Relaxed crystal structures

Na3MoO3N (Pmn21), relaxed in PBE:
{"group": "Pmn2_1", "cell": {"a": 7.327, "b": 6.263, "c": 5.713}, "sites": [["Na", "2a", 0, 0.1628, 0], ["Na", "4b", 0.2452, 0.3275, 0.4978], ["Mo", "2a", 0, 0.8266, 0.4912], ["O", "2a", 0, 0.1068, 0.5888], ["O", "4b", 0.2075, 0.6873, 0.5912], ["N", "2a", 0, 0.823, 0.1863]]}

Na2MoO4 (Fd-3m), relaxed in PBE:
{"group": "Fd-3m", "origin": 2, "cell": {"a": 9.218}, "sites": [["Na", "16d", 0.5, 0.5, 0.5], ["Mo", "8a", 0.125, 0.125, 0.125], ["O", "32e", 0.2368, 0.2368, 0.2368]]}

NaTaO3 (Pm-3m), relaxed in PBE:
{"group": "Pm-3m", "cell": {"a": 3.977}, "sites": [["Na", "1a", 0, 0, 0], ["Ta", "1b", 0.5, 0.5, 0.5], ["O", "3c", 0, 0.5, 0.5]]}

Na3VO4 (P-43n), relaxed in PBE:
{"group": "P-43n", "cell": {"a": 6.136}, "sites": [["Na", "6d", 0.25, 0, 0.5], ["V", "2a", 0, 0, 0], ["O", "8e", 0.1627, 0.1627, 0.1627]]}

NaBO2 (Fd-3m), relaxed in PBE:
{"group": "Fd-3m", "origin": 2, "cell": {"a": 6.791}, "sites": [["Na", "8b", 0.375, 0.375, 0.375], ["B", "8a", 0.125, 0.125, 0.125], ["O", "16c", 0, 0, 0]]}

NaBO2 (Pa-3), relaxed in PBE:
{"group": "Pa-3", "cell": {"a": 6.025}, "sites": [["Na", "4b", 0.5, 0.5, 0.5], ["B", "4a", 0, 0, 0], ["O", "8c", 0.1215, 0.1215, 0.1215]]}
